Relaxed structures: Fm-3m RbF(100) on P4/nmm ThOS(001)

1 cell of RbF(100) on 1 of ThOS(001), with [01-1] along [100]; the film is strained by +0.4% and +0.4% in the plane and +0.1% along its normal. The learned potential PET-MAD placed the film on the substrate, for up to three pairs of terminations. DFT then relaxed up to 6 Å on each side of the interface, with the rest of the substrate held and the rest of the film rigid, and the same atoms of each slab alone.

The interface (7 F, 8 O, 7 Rb, 8 S and 8 Th atoms), relaxed in r2SCAN+rVV10:
38
Lattice="3.9669 0 0 0 3.9669 0 0 0 60.48" pbc="T T F"
S 1.977 0.003 7.734
Th 3.966 1.981 8.863
O 0.002 0 10.193
O 1.986 1.984 10.194
Th 1.984 0.002 11.534
S 0 1.983 12.621
S 1.983 0 14.497
Th 0 1.983 15.584
O 0 0 16.935
O 1.983 1.983 16.935
Th 1.983 0 18.286
S 0 1.983 19.374
S 1.983 0 21.25
Th 0 1.983 22.337
O 0 0 23.688
O 1.983 1.983 23.688
Th 1.983 0 25.039
S 0 1.983 26.127
S 1.983 0 28.003
Th 0.002 1.984 29.085
O 0.002 0 30.424
O 1.987 1.985 30.424
Th 1.987 0.002 31.776
S 0.002 1.984 32.871
F 2.115 0.115 35.919
Rb 0.141 2.105 36.065
Rb 2.151 0.12 38.772
F 0.166 2.106 38.81
F 2.157 0.113 41.579
Rb 0.174 2.097 41.579
Rb 2.157 0.113 44.376
F 0.174 2.097 44.376
F 2.157 0.113 47.173
Rb 0.174 2.097 47.173
Rb 2.167 0.122 49.967
F 0.173 2.101 49.997
F 2.157 0.113 52.718
Rb 0.174 2.097 52.77

The strained slab of Fm-3m RbF(100) alone (7 F and 7 Rb atoms), relaxed in r2SCAN+rVV10:
14
Lattice="3.9669 0 0 0 3.9669 0 0 0 30.24" pbc="T T F"
Rb 0.18 2.097 6.724
F 2.163 0.113 6.778
Rb 2.163 0.113 9.534
F 0.179 2.098 9.504
F 2.164 0.112 12.325
Rb 0.181 2.095 12.325
Rb 2.164 0.112 15.122
F 0.181 2.095 15.122
F 2.164 0.112 17.919
Rb 0.181 2.095 17.919
Rb 2.174 0.12 20.713
F 0.18 2.099 20.743
F 2.164 0.111 23.463
Rb 0.181 2.096 23.516
